Relaxed structures: Pna21 BeSiN2(010) on I-42d CuGaSe2(101)

3 cells of BeSiN2(010) on 2 of CuGaSe2(101), with [10-1] along [11-1]; the film is strained by +2.6% and −3.1% in the plane and +0.1% along its normal. The learned potential PET-MAD placed the film on the substrate, for up to three pairs of terminations. DFT then relaxed up to 6 Å on each side of the interface, with the rest of the substrate held and the rest of the film rigid, and the same atoms of each slab alone.

The interface (36 Be, 20 Cu, 20 Ga, 72 N, 40 Se and 36 Si atoms), relaxed in r2SCAN+rVV10:
224
Lattice="-2.7971 6.1885 0 -8.3915 -6.1885 0 0 0 56" pbc="T T F"
Se -9.774 -0.883 7.427
Se -4.179 -0.883 7.427
Se -7.077 -3.274 8.438
Se -4.28 2.914 8.438
Ga -8.784 0.838 8.616
Ga -3.19 0.838 8.616
Ga -5.606 -1.532 9.212
Ga -2.809 4.657 9.212
Se -6.907 0.423 9.991
Se -1.313 0.423 9.991
Cu -8.279 -3.852 10.432
Cu -5.482 2.336 10.432
Se -9.787 -2.083 11.129
Se -4.193 -2.083 11.129
Cu -8.424 -0.21 11.745
Cu -2.83 -0.21 11.745
Se -6.998 -4.522 12.363
Se -4.201 1.666 12.363
Ga -5.594 -2.662 13.004
Ga -2.797 3.527 13.004
Se -7.014 -0.798 13.628
Se -1.42 -0.798 13.628
Ga -8.392 -5.124 14.252
Ga -5.594 1.065 14.252
Se -6.993 2.938 14.895
Se -1.399 2.938 14.895
Cu -8.392 -1.397 15.499
Cu -2.797 -1.397 15.499
Se -9.768 0.466 16.123
Se -4.174 0.466 16.123
Cu -5.594 -3.859 16.747
Cu -2.797 2.329 16.747
Se -6.993 -2.006 17.351
Se -4.196 4.183 17.351
Ga -5.594 -0.133 17.994
Ga -2.797 6.055 17.994
Se -7.014 1.73 18.618
Se -1.42 1.73 18.618
Ga -8.392 -2.595 19.242
Ga -5.594 3.593 19.242
Se -9.79 -0.722 19.885
Se -4.196 -0.722 19.885
Cu -8.392 1.131 20.489
Cu -2.797 1.131 20.489
Se -6.971 -3.194 21.113
Se -4.174 2.994 21.113
Cu -5.594 -1.331 21.737
Cu -2.797 4.858 21.737
Se -6.993 0.523 22.341
Se -1.399 0.523 22.341
Ga -8.392 -3.793 22.984
Ga -5.594 2.396 22.984
Se -9.812 -1.93 23.608
Se -4.217 -1.93 23.608
Ga -8.392 -0.066 24.232
Ga -2.797 -0.066 24.232
Se -6.993 -4.382 24.875
Se -4.196 1.806 24.875
Cu -5.594 -2.529 25.48
Cu -2.797 3.66 25.48
Se -6.971 -0.665 26.103
Se -1.377 -0.665 26.103
Cu -5.608 1.198 26.71
Cu -8.313 -5.045 26.792
Se -1.373 2.996 27.273
Se -6.992 3.066 27.283
Ga -8.433 -1.274 27.948
Ga -2.737 -1.314 27.982
Se -4.28 0.473 28.559
Se -9.742 0.629 28.737
Ga -2.841 2.323 29.105
Ga -5.537 -3.633 29.243
Se -3.803 4.444 29.668
Se -7.144 -1.851 29.933
Cu -6.022 0.211 30.175
Se -1.458 1.441 30.827
Se -6.503 2.455 30.765
Cu -10.685 -0.039 30.864
Cu -8.906 -2.588 31.329
Cu -2.618 -1.593 31.306
N -3.406 -0.66 32.763
Si -2.776 0.915 32.798
Si -4.736 -3.464 32.864
N -9.932 -2.546 32.949
N -5.82 -2.129 32.894
N -10.578 0.077 32.855
N -3.95 2.131 32.867
Si -9.232 -0.995 32.986
Be -5.022 -0.723 33.046
N -8.231 1.203 32.959
Be -6.982 -4.734 33.135
Be -3.18 3.533 33.058
N -6.358 3.023 34.148
Be -9.38 -3.553 34.238
Be -2.88 -1.562 34.169
Si -0.432 -0.123 34.233
N -5.686 0.309 34.245
N -1.695 1.049 34.174
Si -5.023 1.914 34.194
N -7.621 -3.767 34.318
Si -6.874 -2.207 34.251
N -8.152 -1.043 34.323
Be -7.508 0.513 34.29
N -3.883 4.471 34.281
Si -7.044 -4.619 35.735
Be -4.572 -3.261 35.689
N -5.909 -2.066 35.703
Be -9.234 -1.204 35.721
N -3.435 -0.701 35.694
Si -5.169 -0.5 35.712
N -10.595 0.009 35.655
Be -2.728 0.877 35.669
N -8.105 1.377 35.749
N -4.074 2.069 35.673
N -1.591 3.44 35.727
Si -3.328 3.629 35.72
N -7.648 -3.784 37.128
Si -9.385 -3.593 37.125
Be -6.901 -2.224 37.14
Si -2.853 -1.526 37.116
Be -0.385 -0.159 37.131
N -5.773 0.342 37.11
Si -7.509 0.532 37.133
N -1.736 1.032 37.135
Be -5.045 1.905 37.126
N -6.388 3.098 37.143
N -3.914 4.472 37.118
N -8.255 -1.03 37.156
N -9.927 -2.761 38.548
N -3.401 -0.698 38.548
N -8.062 1.365 38.548
Be -7.073 -4.624 38.56
Si -4.588 -3.236 38.573
N -5.894 -2.08 38.585
Si -9.25 -1.173 38.573
Be -5.208 -0.499 38.56
N -10.556 -0.018 38.585
Si -2.723 0.889 38.573
N -4.029 2.045 38.585
Be -3.343 3.627 38.56
N -7.595 -3.79 40.016
Be -9.403 -3.591 40.005
Si -6.92 -2.202 39.99
Be -2.876 -1.528 40.005
N -8.226 -1.045 39.979
Si -0.394 -0.139 39.99
N -5.73 0.336 40.016
Be -7.538 0.535 40.005
N -1.7 1.018 39.979
Si -5.056 1.924 39.99
N -6.362 3.081 39.979
N -3.866 4.462 40.016
Si -7.053 -4.622 41.441
Be -4.576 -3.261 41.434
N -5.926 -2.058 41.414
Be -9.238 -1.198 41.434
Si -5.188 -0.496 41.441
N -10.588 0.004 41.414
Be -2.711 0.865 41.434
N -4.061 2.067 41.414
Si -3.323 3.629 41.441
N -3.456 -0.697 41.458
N -8.118 1.366 41.458
N -1.591 3.428 41.458
N -7.649 -3.793 42.849
N -5.784 0.333 42.849
N -3.92 4.459 42.849
Si -9.381 -3.589 42.865
Be -6.907 -2.23 42.873
Si -2.854 -1.526 42.865
N -8.256 -1.024 42.892
Be -0.38 -0.167 42.873
Si -7.516 0.536 42.865
N -1.73 1.038 42.892
Be -5.042 1.896 42.873
N -6.391 3.101 42.892
Be -7.073 -4.624 44.304
Si -4.588 -3.236 44.316
N -9.927 -2.761 44.292
N -5.891 -2.086 44.321
Si -9.25 -1.173 44.316
N -3.401 -0.698 44.292
Be -5.208 -0.499 44.304
N -10.553 -0.023 44.321
Si -2.723 0.889 44.316
N -8.062 1.365 44.292
N -4.027 2.04 44.321
Be -3.343 3.627 44.304
N -7.591 -3.799 45.748
Be -9.397 -3.605 45.696
Si -6.92 -2.202 45.715
Be -2.87 -1.542 45.696
N -8.225 -1.048 45.713
Si -0.394 -0.139 45.715
N -5.727 0.327 45.748
Be -7.532 0.521 45.696
N -1.698 1.015 45.713
Si -5.056 1.924 45.715
N -6.36 3.078 45.713
N -3.862 4.453 45.748
Si -7.05 -4.623 47.201
N -5.948 -2.047 47.165
N -3.462 -0.667 47.215
Si -5.185 -0.498 47.201
N -10.61 0.016 47.165
N -8.124 1.395 47.215
N -4.083 2.078 47.165
N -1.597 3.458 47.215
Si -3.32 3.628 47.201
Be -4.608 -3.238 47.266
Be -9.27 -1.175 47.266
Be -2.743 0.888 47.266
Si -9.304 -3.781 48.372
Be -7.156 -2.203 48.383
Si -2.777 -1.719 48.372
Be -0.629 -0.141 48.383
Si -7.439 0.344 48.372
Be -5.291 1.922 48.383
N -7.641 -3.723 48.54
N -5.776 0.402 48.54
N -3.911 4.528 48.54
N -8.25 -1.039 48.612
N -1.724 1.023 48.612
N -6.386 3.086 48.612

The strained slab of Pna21 BeSiN2(010) alone (36 Be, 72 N and 36 Si atoms), relaxed in r2SCAN+rVV10:
144
Lattice="-2.7971 6.1885 0 -8.3915 -6.1885 0 0 0 28.8" pbc="T T F"
N -3.422 -0.703 6.498
N -8.084 1.36 6.498
N -1.557 3.423 6.498
N -5.845 -2.036 6.563
N -10.507 0.027 6.563
N -3.98 2.09 6.563
Be -6.897 -4.782 6.711
Si -4.77 -3.307 6.722
Si -9.432 -1.244 6.722
Be -5.032 -0.656 6.711
Si -2.906 0.819 6.722
Be -3.167 3.469 6.711
Be -9.367 -3.606 7.841
Be -2.84 -1.543 7.841
Be -7.502 0.52 7.841
N -7.588 -3.792 7.945
Si -6.913 -2.2 7.902
N -8.199 -1.042 7.891
Si -0.387 -0.137 7.902
N -5.724 0.334 7.945
N -1.673 1.021 7.891
Si -5.048 1.926 7.902
N -6.335 3.083 7.891
N -3.859 4.459 7.945
Si -7.051 -4.618 9.393
Be -4.596 -3.251 9.404
N -5.94 -2.055 9.365
Be -9.258 -1.188 9.404
N -3.45 -0.684 9.397
Si -5.186 -0.493 9.393
N -10.602 0.008 9.365
Be -2.732 0.874 9.404
N -8.112 1.378 9.397
N -4.076 2.071 9.365
N -1.585 3.441 9.397
Si -3.322 3.633 9.393
N -7.65 -3.779 10.794
Si -9.385 -3.585 10.796
Be -6.915 -2.22 10.811
Si -2.858 -1.522 10.796
N -8.263 -1.024 10.824
Be -0.388 -0.157 10.811
N -5.786 0.347 10.794
Si -7.52 0.541 10.796
N -1.736 1.039 10.824
Be -5.05 1.906 10.811
N -6.398 3.102 10.824
N -3.921 4.472 10.794
Be -7.08 -4.621 12.237
Si -4.595 -3.233 12.249
N -9.934 -2.757 12.225
Si -9.257 -1.17 12.249
N -3.408 -0.694 12.225
Be -5.215 -0.495 12.237
Si -2.73 0.893 12.249
N -8.07 1.369 12.225
Be -3.35 3.631 12.237
N -5.901 -2.077 12.262
N -10.563 -0.014 12.262
N -4.036 2.049 12.262
N -7.602 -3.786 13.692
Be -9.41 -3.587 13.681
Si -6.928 -2.198 13.667
Be -2.884 -1.524 13.681
N -8.234 -1.041 13.655
Si -0.401 -0.135 13.667
N -5.738 0.34 13.692
Be -7.545 0.539 13.681
N -1.707 1.022 13.655
Si -5.063 1.928 13.667
N -6.369 3.085 13.655
N -3.873 4.465 13.692
Si -7.06 -4.618 15.118
Be -4.583 -3.258 15.111
N -5.933 -2.055 15.091
Be -9.245 -1.195 15.111
N -3.463 -0.694 15.135
Si -5.195 -0.493 15.118
N -10.595 0.008 15.091
Be -2.718 0.868 15.111
N -8.125 1.369 15.135
N -4.068 2.071 15.091
N -1.598 3.432 15.135
Si -3.33 3.633 15.118
N -7.656 -3.789 16.526
Si -9.388 -3.586 16.541
Be -6.914 -2.226 16.549
Si -2.861 -1.523 16.541
Be -0.387 -0.163 16.549
N -5.791 0.336 16.526
Si -7.523 0.54 16.541
Be -5.049 1.9 16.549
N -3.927 4.462 16.526
N -8.263 -1.021 16.568
N -1.737 1.042 16.568
N -6.399 3.105 16.568
Be -7.08 -4.621 17.98
Si -4.595 -3.233 17.993
N -9.934 -2.757 17.968
N -5.898 -2.082 17.997
Si -9.257 -1.17 17.993
N -3.408 -0.694 17.968
Be -5.215 -0.495 17.98
N -10.56 -0.019 17.997
Si -2.73 0.893 17.993
N -8.07 1.369 17.968
N -4.034 2.044 17.997
Be -3.35 3.631 17.98
N -7.598 -3.795 19.424
Be -9.404 -3.601 19.373
Si -6.927 -2.198 19.391
Be -2.877 -1.539 19.373
N -8.232 -1.045 19.39
Si -0.401 -0.135 19.391
N -5.734 0.331 19.424
Be -7.539 0.524 19.373
N -1.705 1.018 19.39
Si -5.063 1.928 19.391
N -6.367 3.081 19.39
N -3.869 4.456 19.424
N -5.955 -2.044 20.842
N -10.617 0.019 20.842
N -4.09 2.082 20.842
Si -7.057 -4.62 20.878
Be -4.615 -3.234 20.942
Be -9.277 -1.172 20.942
N -3.469 -0.664 20.892
Si -5.192 -0.494 20.878
Be -2.75 0.891 20.942
N -8.131 1.399 20.892
N -1.604 3.462 20.892
Si -3.327 3.632 20.878
Si -9.311 -3.778 22.048
Si -2.784 -1.715 22.048
Si -7.446 0.348 22.048
Be -7.163 -2.2 22.06
Be -0.636 -0.137 22.06
Be -5.298 1.926 22.06
N -7.648 -3.72 22.217
N -5.783 0.406 22.217
N -3.919 4.532 22.217
N -8.258 -1.036 22.288
N -1.731 1.027 22.288
N -6.393 3.09 22.288

The interface (36 Be, 20 Cu, 20 Ga, 72 N, 40 Se and 36 Si atoms), relaxed in r2SCAN+rVV10:
224
Lattice="-2.7971 6.1885 0 -8.3915 -6.1885 0 0 0 56" pbc="T T F"
Se -9.774 -0.883 7.424
Se -4.179 -0.883 7.424
Se -7.077 -3.274 8.435
Se -4.28 2.914 8.435
Ga -8.784 0.838 8.613
Ga -3.19 0.838 8.613
Ga -5.606 -1.532 9.209
Ga -2.809 4.657 9.209
Se -6.907 0.423 9.988
Se -1.313 0.423 9.988
Cu -8.279 -3.852 10.429
Cu -5.482 2.336 10.429
Se -9.787 -2.083 11.126
Se -4.193 -2.083 11.126
Cu -8.424 -0.21 11.741
Cu -2.83 -0.21 11.741
Se -6.998 -4.522 12.36
Se -4.201 1.666 12.36
Ga -5.594 -2.662 13.001
Ga -2.797 3.527 13.001
Se -7.014 -0.798 13.624
Se -1.42 -0.798 13.624
Ga -8.392 -5.124 14.248
Ga -5.594 1.065 14.248
Se -6.993 2.938 14.891
Se -1.399 2.938 14.891
Cu -8.392 -1.397 15.496
Cu -2.797 -1.397 15.496
Se -9.768 0.466 16.12
Se -4.174 0.466 16.12
Cu -5.594 -3.859 16.743
Cu -2.797 2.329 16.743
Se -6.993 -2.006 17.348
Se -4.196 4.183 17.348
Ga -5.594 -0.133 17.991
Ga -2.797 6.055 17.991
Se -7.014 1.73 18.615
Se -1.42 1.73 18.615
Ga -8.392 -2.595 19.238
Ga -5.594 3.593 19.238
Se -9.79 -0.722 19.882
Se -4.196 -0.722 19.882
Cu -8.392 1.131 20.486
Cu -2.797 1.131 20.486
Se -6.971 -3.194 21.11
Se -4.174 2.994 21.11
Cu -5.594 -1.331 21.734
Cu -2.797 4.858 21.734
Se -6.993 0.523 22.338
Se -1.399 0.523 22.338
Ga -8.392 -3.793 22.981
Ga -5.594 2.396 22.981
Se -9.812 -1.93 23.605
Se -4.217 -1.93 23.605
Ga -8.392 -0.066 24.229
Ga -2.797 -0.066 24.229
Se -6.993 -4.382 24.872
Se -4.196 1.806 24.872
Cu -5.594 -2.529 25.476
Cu -2.797 3.66 25.476
Se -6.971 -0.665 26.1
Se -1.377 -0.665 26.1
Cu -8.395 -5 26.729
Cu -5.513 1.129 26.772
Se -6.908 3.023 27.216
Se -1.417 3.056 27.28
Ga -2.827 -1.234 27.948
Ga -8.344 -1.343 27.999
Se -9.828 0.503 28.572
Se -4.151 0.652 28.718
Ga -5.534 -3.842 29.048
Ga -2.807 2.644 29.238
Se -6.582 -1.77 29.673
Se -4.357 4.462 29.962
Cu -0.402 0.32 30.165
Se -6.875 1.437 30.716
Se -9.458 -3.695 30.811
Cu -4.936 -0.1 30.879
Cu -7.156 -3.267 31.299
Cu -6.075 3.76 31.422
N -6.841 -4.395 32.8
N -5.053 -0.306 32.811
Si -7.945 1.702 32.806
Si -9.946 -2.459 32.861
N -9.127 -0.968 32.859
N -3.215 3.812 32.871
N -4.402 -2.926 32.967
Si -3.368 -0.417 32.963
Be -10.214 0.276 33.024
N -2.635 1.066 32.965
Be -5.616 -1.78 33.082
Be -3.714 2.333 33.09
Be -7.448 -3.549 34.203
N -9.217 -3.364 34.188
Si -8.074 -0.819 34.208
Be -5.603 0.596 34.199
N -7.36 0.774 34.158
Be -3.699 4.7 34.194
N -6.755 -1.966 34.288
N -2.684 -1.292 34.295
N -0.202 0.102 34.261
Si -1.522 1.241 34.256
N -4.895 2.146 34.314
Si -6.161 3.323 34.35
N -6.899 -4.38 35.708
N -4.422 -3.002 35.72
Be -9.756 -2.513 35.686
Si -5.73 -1.841 35.715
N -9.057 -0.926 35.669
Be -3.226 -0.433 35.733
N -5.041 -0.255 35.706
Si -10.378 0.215 35.694
N -2.526 1.136 35.708
Be -7.913 1.608 35.695
Si -3.838 2.283 35.721
N -3.161 3.872 35.728
Si -7.454 -3.553 37.136
N -9.185 -3.353 37.147
N -6.72 -1.984 37.126
Be -8.065 -0.791 37.124
N -0.183 0.08 37.115
Si -5.59 0.576 37.135
N -7.326 0.768 37.143
Be -1.528 1.277 37.136
N -4.849 2.14 37.127
Si -3.718 4.703 37.139
N -2.661 -1.297 37.157
Be -6.197 3.333 37.153
N -6.853 -4.381 38.545
N -4.988 -0.256 38.545
N -3.123 3.87 38.545
N -4.381 -3.024 38.588
Si -9.783 -2.522 38.561
Be -5.73 -1.819 38.569
N -9.043 -0.961 38.588
Si -3.257 -0.459 38.561
Be -10.392 0.244 38.569
N -2.516 1.102 38.588
Si -7.919 1.604 38.561
Be -3.866 2.307 38.569
Be -7.429 -3.55 40
N -9.237 -3.35 39.988
N -6.743 -1.968 40.025
N -2.71 -1.288 39.988
Si -8.049 -0.812 40.013
N -0.217 0.095 40.025
Be -5.565 0.576 40
N -7.372 0.775 39.988
Si -1.522 1.251 40.013
N -4.879 2.158 40.025
Si -6.184 3.314 40.013
Be -3.7 4.702 40
N -4.411 -3.004 41.419
Be -9.761 -2.521 41.445
Si -5.717 -1.847 41.43
N -9.073 -0.941 41.419
Be -3.234 -0.458 41.445
Si -10.379 0.216 41.43
N -2.546 1.122 41.419
Be -7.896 1.605 41.445
Si -3.852 2.279 41.43
N -6.907 -4.384 41.455
N -5.042 -0.259 41.455
N -3.177 3.867 41.455
Si -7.449 -3.552 42.881
N -9.181 -3.351 42.898
N -6.711 -1.99 42.854
N -2.655 -1.288 42.898
Be -8.062 -0.787 42.874
N -0.185 0.073 42.854
Si -5.585 0.574 42.881
N -7.316 0.775 42.898
Be -1.535 1.276 42.874
N -4.846 2.136 42.854
Be -6.197 3.338 42.874
Si -3.72 4.699 42.881
N -6.853 -4.381 44.289
N -4.382 -3.02 44.325
Si -9.783 -2.522 44.304
Be -5.73 -1.819 44.313
N -9.043 -0.957 44.325
Si -3.257 -0.459 44.304
N -4.988 -0.256 44.289
Be -10.392 0.244 44.313
N -2.517 1.106 44.325
Si -7.919 1.604 44.304
Be -3.866 2.307 44.313
N -3.123 3.87 44.289
Be -7.429 -3.542 45.691
N -9.23 -3.353 45.719
N -2.704 -1.29 45.719
Si -8.049 -0.814 45.738
Be -5.564 0.584 45.691
N -7.366 0.773 45.719
Si -1.523 1.249 45.738
Si -6.185 3.312 45.738
Be -3.699 4.71 45.691
N -6.733 -1.964 45.756
N -0.206 0.099 45.756
N -4.868 2.161 45.756
N -6.897 -4.393 47.214
N -4.412 -3.001 47.162
Si -5.716 -1.855 47.195
N -9.074 -0.938 47.162
N -5.033 -0.267 47.214
Si -10.378 0.208 47.195
N -2.547 1.125 47.162
Si -3.851 2.271 47.195
N -3.168 3.858 47.214
Be -9.801 -2.506 47.265
Be -3.274 -0.443 47.265
Be -7.936 1.62 47.265
Si -7.66 -3.372 48.357
Be -7.893 -0.748 48.396
Si -5.795 0.753 48.357
Be -1.366 1.315 48.396
Be -6.028 3.378 48.396
Si -3.93 4.879 48.357
N -6.778 -1.986 48.545
N -0.251 0.077 48.545
N -4.913 2.14 48.545
N -9.267 -3.394 48.612
N -2.74 -1.331 48.612
N -7.402 0.732 48.612

The strained slab of Pna21 BeSiN2(010) alone (36 Be, 72 N and 36 Si atoms), relaxed in r2SCAN+rVV10:
144
Lattice="-2.7971 6.1885 0 -8.3915 -6.1885 0 0 0 28.8" pbc="T T F"
N -6.929 -4.421 6.497
N -5.065 -0.295 6.497
N -3.2 3.83 6.497
N -4.445 -3.012 6.568
N -9.107 -0.949 6.568
N -2.58 1.114 6.568
Si -9.984 -2.339 6.746
Be -5.573 -1.771 6.7
Si -3.457 -0.276 6.746
Be -10.235 0.292 6.7
Si -8.119 1.787 6.746
Be -3.708 2.354 6.7
Be -7.466 -3.532 7.849
Be -5.601 0.593 7.849
Be -3.737 4.719 7.849
N -9.224 -3.357 7.898
N -2.697 -1.294 7.898
Si -8.048 -0.818 7.917
N -7.359 0.769 7.898
Si -1.522 1.244 7.917
Si -6.184 3.307 7.917
N -6.745 -1.965 7.952
N -0.219 0.098 7.952
N -4.88 2.16 7.952
N -6.897 -4.376 9.397
N -4.402 -2.991 9.361
Be -9.764 -2.505 9.413
Si -5.719 -1.837 9.375
N -9.064 -0.928 9.361
Be -3.237 -0.443 9.413
N -5.033 -0.25 9.397
Si -10.381 0.225 9.375
N -2.538 1.135 9.361
Be -7.899 1.62 9.413
Si -3.854 2.288 9.375
N -3.168 3.876 9.397
Si -7.451 -3.545 10.813
N -9.188 -3.353 10.828
N -6.713 -1.979 10.795
N -2.661 -1.29 10.828
Be -8.061 -0.787 10.806
N -0.187 0.084 10.795
Si -5.586 0.581 10.813
N -7.323 0.772 10.828
Be -1.534 1.276 10.806
N -4.849 2.147 10.795
Be -6.196 3.338 10.806
Si -3.721 4.706 10.813
N -6.854 -4.376 12.221
Si -9.784 -2.517 12.237
Be -5.731 -1.813 12.245
Si -3.257 -0.454 12.237
N -4.989 -0.25 12.221
Be -10.393 0.249 12.245
Si -7.919 1.609 12.237
Be -3.866 2.312 12.245
N -3.124 3.875 12.221
N -4.382 -3.019 12.264
N -9.044 -0.956 12.264
N -2.517 1.107 12.264
Be -7.43 -3.545 13.676
N -9.237 -3.345 13.664
N -6.744 -1.963 13.701
N -2.711 -1.282 13.664
Si -8.05 -0.807 13.689
N -0.217 0.1 13.701
Be -5.565 0.581 13.676
N -7.373 0.78 13.664
Si -1.523 1.256 13.689
N -4.879 2.163 13.701
Si -6.185 3.319 13.689
Be -3.7 4.707 13.676
N -6.907 -4.379 15.131
N -4.411 -2.998 15.094
Be -9.762 -2.515 15.12
Si -5.718 -1.841 15.106
N -9.073 -0.936 15.094
Be -3.235 -0.453 15.12
N -5.043 -0.253 15.131
Si -10.38 0.221 15.106
N -2.547 1.127 15.094
Be -7.897 1.61 15.12
Si -3.853 2.284 15.106
N -3.178 3.872 15.131
N -6.712 -1.985 16.53
N -0.185 0.078 16.53
N -4.847 2.141 16.53
Si -7.45 -3.547 16.557
N -9.182 -3.346 16.574
N -2.655 -1.283 16.574
Be -8.062 -0.782 16.55
Si -5.585 0.579 16.557
N -7.317 0.78 16.574
Be -1.536 1.281 16.55
Be -6.197 3.344 16.55
Si -3.72 4.704 16.557
N -6.854 -4.376 17.965
N -4.382 -3.014 18.001
Si -9.784 -2.517 17.98
Be -5.731 -1.813 17.989
N -9.044 -0.952 18.001
Si -3.257 -0.454 17.98
N -4.989 -0.25 17.965
Be -10.393 0.249 17.989
N -2.518 1.111 18.001
Si -7.919 1.609 17.98
Be -3.866 2.312 17.989
N -3.124 3.875 17.965
Be -7.43 -3.537 19.367
N -9.231 -3.348 19.395
N -6.734 -1.959 19.432
N -2.704 -1.285 19.395
Si -8.05 -0.809 19.413
N -0.207 0.104 19.432
Be -5.565 0.589 19.367
N -7.366 0.778 19.395
Si -1.523 1.254 19.413
N -4.869 2.167 19.432
Si -6.185 3.317 19.413
Be -3.7 4.715 19.367
N -4.413 -2.996 20.838
N -9.075 -0.933 20.838
N -2.548 1.13 20.838
N -6.898 -4.388 20.89
Be -9.801 -2.501 20.941
Si -5.717 -1.85 20.871
Be -3.275 -0.438 20.941
N -5.033 -0.262 20.89
Si -10.379 0.213 20.871
Be -7.937 1.625 20.941
Si -3.852 2.276 20.871
N -3.169 3.863 20.89
Si -7.66 -3.367 22.033
Si -5.796 0.758 22.033
Si -3.931 4.884 22.033
Be -7.894 -0.743 22.072
Be -1.367 1.32 22.072
Be -6.029 3.383 22.072
N -6.779 -1.981 22.221
N -0.252 0.082 22.221
N -4.914 2.145 22.221
N -9.267 -3.389 22.288
N -2.74 -1.326 22.288
N -7.402 0.737 22.288
